Relaxed structures: Fd-3m HfMo2(110) on F-43m ScPtSb(110)

2 cells of HfMo2(110) on 3 of ScPtSb(110), with [001] along [1-1-2]; the film is strained by +3.0% and +3.0% in the plane and −2.8% along its normal. The learned potential PET-MAD placed the film on the substrate, for up to three pairs of terminations. DFT then relaxed up to 6 Å on each side of the interface, with the rest of the substrate held and the rest of the film rigid, and the same atoms of each slab alone.

The interface (20 Hf, 40 Mo, 30 Pt, 30 Sb and 30 Sc atoms), relaxed in r2SCAN+rVV10:
150
Lattice="4.482 6.3384 0 -8.9639 6.3384 0 0 0 48" pbc="T T F"
Sb -6.72 6.236 7.041
Sb -2.238 6.236 7.041
Sb 2.244 6.236 7.041
Sc -2.238 3.084 7.321
Sc -6.72 9.422 7.321
Sc -2.238 9.422 7.321
Pt 0.001 1.497 7.404
Pt -4.481 7.836 7.404
Pt 0.001 7.836 7.404
Sb -4.482 3.183 9.473
Sb 0 3.183 9.473
Pt -2.244 4.739 9.47
Pt 2.238 4.739 9.47
Sc -4.481 6.318 9.454
Sc 0.001 6.318 9.454
Sb -4.482 9.521 9.473
Pt -2.244 11.078 9.47
Sc -4.481 12.657 9.454
Pt 0 1.585 11.705
Sc -2.241 3.169 11.705
Sc 2.241 3.169 11.705
Sb -6.723 6.338 11.705
Sb -2.241 6.338 11.705
Sb 2.241 6.338 11.705
Pt -4.482 7.923 11.705
Pt 0 7.923 11.705
Sc -2.241 9.508 11.705
Sc 0 0 13.946
Sb -4.482 3.169 13.946
Sb 0 3.169 13.946
Pt -6.723 4.754 13.946
Pt -2.241 4.754 13.946
Pt 2.241 4.754 13.946
Sc -4.482 6.338 13.946
Sc 0 6.338 13.946
Sb -4.482 9.508 13.946
Pt 0 1.585 16.187
Sc -2.241 3.169 16.187
Sc 2.241 3.169 16.187
Sb -6.723 6.338 16.187
Sb -2.241 6.338 16.187
Sb 2.241 6.338 16.187
Pt -4.482 7.923 16.187
Pt 0 7.923 16.187
Sc -2.241 9.508 16.187
Sc 0 0 18.428
Sb -4.482 3.169 18.428
Sb 0 3.169 18.428
Pt -6.723 4.754 18.428
Pt -2.241 4.754 18.428
Pt 2.241 4.754 18.428
Sc -4.482 6.338 18.428
Sc 0 6.338 18.428
Sb -4.482 9.508 18.428
Pt 0 1.585 20.669
Sc -2.241 3.169 20.669
Sc 2.241 3.169 20.669
Sb -6.723 6.338 20.669
Sb -2.241 6.338 20.669
Sb 2.241 6.338 20.669
Pt -4.482 7.923 20.669
Pt 0 7.923 20.669
Sc -2.241 9.508 20.669
Sc -0.003 0.005 22.885
Sb 0.012 3.19 22.88
Pt -2.243 4.75 22.891
Pt 2.257 4.75 22.91
Sc -4.489 6.333 22.915
Sc 0.015 6.334 22.906
Sb -4.478 9.501 22.916
Sb -0.005 9.501 22.914
Pt -2.241 11.067 22.91
Pt -0.001 1.635 25.054
Sc -2.251 3.181 25.137
Sb -6.834 6.316 25.127
Sb -2.192 6.336 25.131
Pt -4.489 7.891 25.118
Pt 0.025 7.92 25.123
Sb 2.297 6.336 25.16
Sc -6.638 9.53 25.176
Sc -2.279 9.503 25.214
Sc -4.559 5.88 26.966
Sb 0.086 3.297 27.188
Pt -2.192 4.815 27.463
Pt 2.433 4.849 27.451
Sc 0.068 6.309 27.462
Sb 0.014 9.357 27.463
Pt -2.476 11.113 27.46
Sc 0.005 0.366 27.572
Sb -4.696 8.647 27.936
Hf -1.771 3.126 29.602
Hf 1.686 3.15 29.629
Mo -2.239 9.538 29.557
Mo -4.509 11.07 29.551
Mo 2.21 6.325 29.714
Hf -6.19 6.372 29.69
Hf -2.797 6.396 29.652
Mo -0.024 7.949 29.793
Mo -0.032 0.748 30.76
Mo -4.533 3.99 30.82
Mo 0.012 5.555 30.795
Mo -4.494 8.789 30.832
Mo -0.027 3.156 32.086
Mo -2.244 4.739 32.103
Hf 2.786 4.751 32.135
Mo -4.503 6.332 32.128
Mo -6.769 7.919 32.115
Hf -2.839 11.067 32.125
Hf -1.714 7.945 32.169
Hf 1.675 7.905 32.177
Mo -0.014 0.777 33.424
Mo -4.503 3.949 33.429
Mo -0.032 5.526 33.428
Mo -4.505 8.698 33.42
Hf 1.654 3.148 34.718
Hf -1.702 3.155 34.72
Hf -6.185 6.324 34.72
Hf -2.828 6.317 34.718
Mo 2.219 6.321 34.719
Mo -0.024 7.904 34.718
Mo -2.263 9.491 34.719
Mo -4.506 11.073 34.718
Mo -0.023 0.777 36.013
Mo -4.505 3.946 36.013
Mo -0.024 5.53 36.011
Mo -4.506 8.7 36.011
Mo -0.02 3.151 37.284
Mo -2.261 4.737 37.284
Hf 2.784 4.748 37.318
Mo -4.502 6.32 37.284
Mo -6.743 7.906 37.284
Hf -1.698 7.917 37.318
Hf 1.653 7.9 37.317
Hf -2.829 11.07 37.317
Mo -0.003 0.804 38.601
Mo -4.485 3.974 38.601
Mo -0.04 5.502 38.6
Mo -4.522 8.671 38.6
Hf 1.655 3.146 39.817
Hf -1.697 3.164 39.815
Hf -6.179 6.333 39.815
Hf -2.827 6.315 39.817
Mo 2.221 6.318 39.907
Mo -0.019 7.906 39.907
Mo -2.261 9.487 39.907
Mo -4.501 11.075 39.907
Mo -0.041 0.74 40.976
Mo -4.523 3.909 40.976
Mo 0.002 5.561 40.978
Mo -4.48 8.73 40.978

The strained slab of Fd-3m HfMo2(110) alone (20 Hf and 40 Mo atoms), relaxed in r2SCAN+rVV10:
60
Lattice="4.482 6.3384 0 -8.9639 6.3384 0 0 0 25.6" pbc="T T F"
Hf -1.708 3.09 7.227
Hf 1.698 3.156 7.227
Hf -6.19 6.259 7.227
Hf -2.784 6.325 7.227
Mo 2.246 6.299 7.167
Mo -0.006 7.865 7.156
Mo -2.236 9.468 7.167
Mo -4.488 11.034 7.156
Mo -0.051 0.686 8.274
Mo -4.533 3.855 8.274
Mo 0.036 5.564 8.274
Mo -4.446 8.733 8.274
Mo -0.008 3.128 9.588
Mo -2.252 4.709 9.585
Hf 2.809 4.734 9.614
Mo -4.49 6.297 9.588
Mo -6.734 7.878 9.585
Hf -1.673 7.903 9.614
Hf 1.656 7.856 9.614
Hf -2.826 11.025 9.614
Mo -0.006 0.753 10.903
Mo -4.488 3.922 10.903
Mo -0.012 5.498 10.902
Mo -4.494 8.667 10.902
Hf -1.688 3.129 12.183
Hf 1.669 3.122 12.181
Hf -6.17 6.298 12.183
Hf -2.813 6.292 12.181
Mo 2.234 6.296 12.183
Mo -0.009 7.879 12.181
Mo -2.248 9.465 12.183
Mo -4.491 11.048 12.181
Mo -0.008 0.751 13.476
Mo -4.49 3.92 13.476
Mo -0.009 5.505 13.475
Mo -4.491 8.674 13.475
Mo -0.005 3.125 14.747
Mo -2.246 4.711 14.747
Mo -4.487 6.295 14.747
Mo -6.728 7.88 14.747
Hf 2.799 4.722 14.781
Hf -1.683 7.891 14.781
Hf 1.668 7.875 14.78
Hf -2.814 11.044 14.78
Mo 0.012 0.779 16.064
Mo -4.47 3.948 16.064
Mo -0.025 5.477 16.063
Mo -4.507 8.646 16.063
Hf -1.682 3.139 17.278
Hf 1.67 3.12 17.28
Hf -6.164 6.308 17.278
Hf -2.812 6.29 17.28
Mo 2.236 6.293 17.37
Mo -0.004 7.88 17.37
Mo -2.246 9.462 17.37
Mo -4.486 11.05 17.37
Mo -0.026 0.714 18.439
Mo -4.508 3.884 18.439
Mo 0.017 5.535 18.442
Mo -4.465 8.704 18.442

The interface (20 Hf, 40 Mo, 30 Pt, 30 Sb and 30 Sc atoms), relaxed in r2SCAN+rVV10:
150
Lattice="4.482 6.3384 0 -8.9639 6.3384 0 0 0 48" pbc="T T F"
Sb -6.72 6.236 7.416
Sb -2.238 6.236 7.416
Sb 2.244 6.236 7.416
Sc -2.238 3.084 7.696
Sc -6.72 9.422 7.696
Sc -2.238 9.422 7.696
Pt 0.001 1.497 7.779
Pt -4.481 7.836 7.779
Pt 0.001 7.836 7.779
Sb -4.482 3.183 9.848
Sb 0 3.183 9.848
Pt -2.244 4.739 9.845
Pt 2.238 4.739 9.845
Sc -4.481 6.318 9.829
Sc 0.001 6.318 9.829
Sb -4.482 9.521 9.848
Pt -2.244 11.078 9.845
Sc -4.481 12.657 9.829
Pt 0 1.585 12.081
Sc -2.241 3.169 12.081
Sc 2.241 3.169 12.081
Sb -6.723 6.338 12.081
Sb -2.241 6.338 12.081
Sb 2.241 6.338 12.081
Pt -4.482 7.923 12.081
Pt 0 7.923 12.081
Sc -2.241 9.508 12.081
Sc 0 0 14.322
Sb -4.482 3.169 14.322
Sb 0 3.169 14.322
Pt -6.723 4.754 14.322
Pt -2.241 4.754 14.322
Pt 2.241 4.754 14.322
Sc -4.482 6.338 14.322
Sc 0 6.338 14.322
Sb -4.482 9.508 14.322
Pt 0 1.585 16.562
Sc -2.241 3.169 16.562
Sc 2.241 3.169 16.562
Sb -6.723 6.338 16.562
Sb -2.241 6.338 16.562
Sb 2.241 6.338 16.562
Pt -4.482 7.923 16.562
Pt 0 7.923 16.562
Sc -2.241 9.508 16.562
Sc 0 0 18.803
Sb -4.482 3.169 18.803
Sb 0 3.169 18.803
Pt -6.723 4.754 18.803
Pt -2.241 4.754 18.803
Pt 2.241 4.754 18.803
Sc -4.482 6.338 18.803
Sc 0 6.338 18.803
Sb -4.482 9.508 18.803
Pt 0 1.585 21.044
Sc -2.241 3.169 21.044
Sc 2.241 3.169 21.044
Sb -6.723 6.338 21.044
Sb -2.241 6.338 21.044
Sb 2.241 6.338 21.044
Pt -4.482 7.923 21.044
Pt 0 7.923 21.044
Sc -2.241 9.508 21.044
Sb -4.479 3.168 23.276
Sb 0.018 3.194 23.267
Pt -2.239 4.739 23.291
Pt 2.256 4.749 23.285
Sc -8.95 6.343 23.263
Sc -4.479 6.32 23.276
Sc -0.003 6.329 23.278
Sb -4.491 9.502 23.281
Pt -2.243 11.077 23.273
Pt 0.049 1.623 25.423
Sb -6.747 6.296 25.511
Sb 2.286 6.383 25.454
Pt -4.488 7.864 25.456
Pt -0.002 7.91 25.466
Sc -2.261 9.45 25.485
Sc -2.249 3.156 25.573
Sb -2.228 6.276 25.576
Sc -6.66 9.538 25.621
Sb -0.02 3.135 27.737
Sc -4.556 6.206 27.689
Sc 0.139 6.316 27.715
Pt -2.363 11.015 27.733
Sc 0.043 0.145 27.763
Pt 2.401 5.047 27.76
Pt -2.237 4.769 27.93
Sb -0.134 9.338 27.865
Sb -4.255 9.137 27.96
Mo -2.233 2.23 29.236
Mo -2.212 7.217 29.227
Mo -6.731 9.277 29.289
Mo -6.647 6.625 29.565
Mo -2.181 9.69 30.242
Mo 2.265 6.169 30.322
Mo -4.475 11.087 30.253
Mo -0.027 7.853 30.356
Hf -3.839 4.712 30.485
Hf -0.591 4.687 30.488
Hf 0.297 1.52 30.646
Hf -4.665 7.91 30.656
Mo 2.239 3.924 31.619
Mo -2.282 2.327 31.694
Mo -6.694 5.464 31.696
Mo -2.156 7.064 31.717
Mo -2.218 4.683 33.031
Hf 3.88 6.23 33.011
Hf 0.571 6.3 32.992
Mo -6.693 7.877 32.983
Hf -0.537 9.42 32.984
Hf -3.849 9.521 33.014
Mo 0.024 3.136 33.059
Mo -4.432 6.276 33.07
Mo -2.218 2.323 34.294
Mo 2.264 3.908 34.295
Mo -6.7 5.492 34.294
Mo -2.218 7.077 34.295
Hf 0.585 1.531 35.591
Hf -3.897 4.701 35.591
Hf -0.54 4.694 35.589
Mo 2.264 6.281 35.589
Hf -5.022 7.863 35.589
Mo 0.024 7.868 35.591
Mo -2.218 9.45 35.589
Mo -4.458 11.037 35.591
Mo -2.207 2.336 36.859
Mo 2.249 3.893 36.863
Mo -6.689 5.505 36.859
Mo -2.233 7.062 36.863
Hf 3.931 6.247 38.139
Hf 0.602 6.322 38.14
Hf -0.551 9.416 38.139
Hf -3.88 9.491 38.14
Mo 0.022 3.113 38.188
Mo -2.215 4.707 38.196
Mo -4.46 6.282 38.188
Mo -6.697 7.876 38.196
Mo -2.23 2.336 39.515
Mo 2.292 3.909 39.535
Mo -6.712 5.505 39.515
Mo -2.19 7.079 39.535
Mo 2.266 6.262 40.503
Mo -2.216 9.431 40.503
Hf 0.543 1.484 40.557
Hf -3.938 4.654 40.557
Hf -0.489 4.743 40.563
Hf -4.97 7.912 40.563
Mo 0.047 7.86 40.612
Mo -4.434 11.029 40.612

The strained slab of Fd-3m HfMo2(110) alone (20 Hf and 40 Mo atoms), relaxed in r2SCAN+rVV10:
60
Lattice="4.482 6.3384 0 -8.9639 6.3384 0 0 0 25.6" pbc="T T F"
Mo -2.198 2.268 7.147
Mo 2.305 3.889 7.147
Mo -6.681 5.438 7.147
Mo -2.177 7.059 7.147
Mo 2.295 6.248 8.177
Mo 0.053 7.833 8.18
Mo -2.187 9.418 8.177
Mo -4.429 11.002 8.18
Hf 0.62 1.505 8.342
Hf -3.862 4.674 8.342
Hf -0.513 4.654 8.342
Hf -4.995 7.823 8.342
Mo -2.182 2.294 9.524
Mo 2.289 3.864 9.525
Mo -6.664 5.464 9.524
Mo -2.193 7.033 9.525
Hf 3.962 6.229 10.817
Hf 0.626 6.267 10.816
Hf -3.856 9.436 10.816
Hf -0.52 9.398 10.817
Mo 0.053 3.079 10.867
Mo -2.188 4.663 10.869
Mo -4.429 6.248 10.867
Mo -6.67 7.833 10.869
Mo -2.188 2.287 12.122
Mo 2.294 3.872 12.123
Mo -6.67 5.456 12.122
Mo -2.188 7.041 12.123
Hf 0.615 1.495 13.419
Hf -3.867 4.665 13.419
Hf -0.51 4.658 13.417
Mo 2.294 6.245 13.417
Hf -4.992 7.827 13.417
Mo 0.054 7.832 13.419
Mo -2.188 9.414 13.417
Mo -4.428 11.001 13.419
Mo -2.176 2.3 14.687
Mo 2.279 3.857 14.691
Mo -6.658 5.469 14.687
Mo -2.203 7.026 14.691
Mo 0.052 3.077 16.016
Mo -2.185 4.671 16.024
Mo -4.43 6.246 16.016
Hf 3.961 6.211 15.967
Hf 0.632 6.286 15.968
Mo -6.667 7.84 16.024
Hf -0.521 9.38 15.967
Hf -3.85 9.455 15.968
Mo -2.2 2.3 17.343
Mo -6.682 5.469 17.343
Mo 2.322 3.873 17.363
Mo -2.159 7.043 17.363
Mo 2.296 6.226 18.331
Mo -2.186 9.395 18.331
Hf 0.574 1.449 18.385
Hf -3.908 4.618 18.385
Hf -0.458 4.707 18.391
Mo 0.078 7.824 18.44
Hf -4.94 7.877 18.391
Mo -4.404 10.993 18.44

The interface (20 Hf, 40 Mo, 30 Pt, 30 Sb and 30 Sc atoms), relaxed in r2SCAN+rVV10:
150
Lattice="4.482 6.3384 0 -8.9639 6.3384 0 0 0 48" pbc="T T F"
Sb -6.72 6.236 6.894
Sb -2.238 6.236 6.894
Sb 2.244 6.236 6.894
Sc -2.238 3.084 7.174
Sc -6.72 9.422 7.174
Sc -2.238 9.422 7.174
Pt 0.001 1.497 7.257
Pt -4.481 7.836 7.257
Pt 0.001 7.836 7.257
Sb -4.482 3.183 9.326
Sb 0 3.183 9.326
Pt -2.244 4.739 9.323
Pt 2.238 4.739 9.323
Sc -4.481 6.318 9.307
Sc 0.001 6.318 9.307
Sb -4.482 9.521 9.326
Pt -2.244 11.078 9.323
Sc -4.481 12.657 9.307
Pt 0 1.585 11.559
Sc -2.241 3.169 11.559
Sc 2.241 3.169 11.559
Sb -6.723 6.338 11.559
Sb -2.241 6.338 11.559
Sb 2.241 6.338 11.559
Pt -4.482 7.923 11.559
Pt 0 7.923 11.559
Sc -2.241 9.508 11.559
Sc 0 0 13.799
Sb -4.482 3.169 13.799
Sb 0 3.169 13.799
Pt -6.723 4.754 13.799
Pt -2.241 4.754 13.799
Pt 2.241 4.754 13.799
Sc -4.482 6.338 13.799
Sc 0 6.338 13.799
Sb -4.482 9.508 13.799
Pt 0 1.585 16.04
Sc -2.241 3.169 16.04
Sc 2.241 3.169 16.04
Sb -6.723 6.338 16.04
Sb -2.241 6.338 16.04
Sb 2.241 6.338 16.04
Pt -4.482 7.923 16.04
Pt 0 7.923 16.04
Sc -2.241 9.508 16.04
Sc 0 0 18.281
Sb -4.482 3.169 18.281
Sb 0 3.169 18.281
Pt -6.723 4.754 18.281
Pt -2.241 4.754 18.281
Pt 2.241 4.754 18.281
Sc -4.482 6.338 18.281
Sc 0 6.338 18.281
Sb -4.482 9.508 18.281
Pt 0 1.585 20.522
Sc -2.241 3.169 20.522
Sc 2.241 3.169 20.522
Sb -6.723 6.338 20.522
Sb -2.241 6.338 20.522
Sb 2.241 6.338 20.522
Pt -4.482 7.923 20.522
Pt 0 7.923 20.522
Sc -2.241 9.508 20.522
Sb -4.479 3.188 22.749
Sb -0.019 3.173 22.749
Pt -2.246 4.739 22.734
Pt 2.243 4.748 22.743
Sc 0.009 6.338 22.728
Pt -6.715 4.749 22.79
Sc -4.489 6.354 22.766
Sb -4.466 9.515 22.765
Sc -4.477 12.667 22.769
Pt -0.03 1.557 24.93
Sb -2.227 6.371 24.906
Pt 0.032 7.935 24.887
Sc -6.755 9.454 24.921
Sb 2.183 6.319 25.007
Pt -4.466 7.951 24.99
Sc -2.225 3.25 25.099
Sb -6.647 6.307 25.073
Sc -2.238 9.537 25.117
Pt 1.919 4.625 27.055
Sc -4.377 12.576 27.094
Sc -0.435 6.236 27.216
Sb 0.077 9.345 27.184
Sc -4.065 6.259 27.272
Sb -0.087 2.937 27.384
Sb -4.695 9.378 27.377
Pt -6.572 4.845 27.472
Pt -2.354 4.038 28.468
Mo -2.151 8.677 28.66
Mo 2.599 6.184 28.919
Mo -6.61 9.626 29.672
Mo 0.039 4.851 29.785
Mo -2.124 6.436 29.783
Mo -4.469 7.974 29.81
Hf -4.951 4.827 29.891
Hf 0.66 8.055 29.916
Hf -3.799 11.196 29.874
Hf -0.437 1.755 30.008
Mo -6.572 7.31 31.004
Mo -2.125 4.11 31.123
Mo 2.342 5.607 31.148
Mo -2.135 8.864 31.121
Mo -4.354 3.311 32.414
Hf 0.68 3.325 32.375
Mo -6.611 4.903 32.369
Hf -0.485 6.449 32.404
Mo -8.84 6.463 32.437
Hf -3.809 6.473 32.394
Hf -4.946 9.579 32.366
Mo -2.134 1.707 32.455
Mo -2.122 4.09 33.718
Mo 2.345 5.662 33.721
Mo -6.622 7.262 33.671
Mo -2.133 8.85 33.696
Hf -0.457 1.708 34.984
Hf -4.939 4.877 34.984
Mo 0.107 4.882 34.986
Mo -2.135 6.464 34.984
Mo -4.375 8.051 34.986
Hf 0.668 8.053 34.986
Mo -6.617 9.634 34.984
Hf -3.814 11.222 34.986
Mo 2.368 5.702 36.237
Mo -2.114 8.871 36.237
Mo -2.145 4.079 36.262
Mo -6.627 7.248 36.262
Hf -0.484 6.425 37.547
Hf -4.966 9.594 37.547
Mo -2.136 1.739 37.563
Mo -4.348 3.302 37.561
Hf 0.665 3.298 37.591
Mo -6.618 4.908 37.563
Mo -8.83 6.471 37.561
Hf -3.817 6.468 37.591
Mo 2.343 5.674 38.768
Mo -2.139 8.843 38.768
Mo -2.158 4.045 38.979
Mo -6.64 7.214 38.979
Hf -0.508 1.63 40.044
Hf -4.99 4.799 40.044
Mo -2.137 6.367 40.05
Hf 0.58 7.937 40.02
Mo -6.619 9.537 40.05
Hf -3.902 11.106 40.02
Mo 0.023 4.836 40.069
Mo -4.459 8.005 40.069
Mo 2.228 5.518 41.114
Mo -2.254 8.687 41.114

The strained slab of Fd-3m HfMo2(110) alone (20 Hf and 40 Mo atoms), relaxed in r2SCAN+rVV10:
60
Lattice="4.482 6.3384 0 -8.9639 6.3384 0 0 0 25.6" pbc="T T F"
Mo 2.31 5.623 6.607
Mo -2.171 8.795 6.607
Mo 0.086 4.911 7.644
Mo -2.097 6.459 7.65
Mo -4.394 8.079 7.643
Mo -6.577 9.627 7.651
Hf -0.479 1.67 7.796
Hf -4.961 4.839 7.796
Hf 0.627 7.99 7.784
Hf -3.854 11.159 7.784
Mo -2.053 4.195 8.841
Mo -6.535 7.365 8.841
Mo 2.355 5.683 8.999
Mo -2.126 8.853 9
Mo -2.118 1.746 10.233
Mo -4.344 3.32 10.233
Hf 0.692 3.328 10.195
Mo -6.6 4.916 10.233
Hf -0.463 6.447 10.238
Mo -8.827 6.49 10.233
Hf -3.791 6.496 10.195
Hf -4.945 9.616 10.238
Mo -2.123 4.1 11.496
Mo 2.351 5.676 11.547
Mo -6.605 7.269 11.496
Mo -2.131 8.845 11.547
Hf -0.449 1.716 12.803
Hf -4.931 4.886 12.803
Mo 0.116 4.89 12.805
Mo -2.127 6.473 12.803
Mo -4.366 8.059 12.805
Hf 0.677 8.061 12.805
Mo -6.609 9.642 12.803
Hf -3.805 11.23 12.805
Mo -2.136 4.087 14.081
Mo 2.377 5.71 14.056
Mo -6.618 7.256 14.081
Mo -2.105 8.879 14.056
Mo -2.127 1.747 15.382
Mo -4.339 3.31 15.38
Hf 0.674 3.306 15.41
Mo -6.609 4.916 15.382
Hf -0.475 6.433 15.366
Mo -8.821 6.479 15.38
Hf -3.808 6.476 15.41
Hf -4.957 9.602 15.366
Mo 2.351 5.682 16.587
Mo -2.131 8.851 16.587
Mo -2.149 4.053 16.798
Mo -6.631 7.222 16.798
Hf 0.589 7.945 17.839
Hf -3.893 11.114 17.839
Hf -0.499 1.638 17.863
Hf -4.981 4.807 17.863
Mo 0.032 4.844 17.888
Mo -2.128 6.376 17.869
Mo -4.45 8.013 17.888
Mo -6.61 9.545 17.869
Mo 2.237 5.526 18.933
Mo -2.245 8.695 18.933
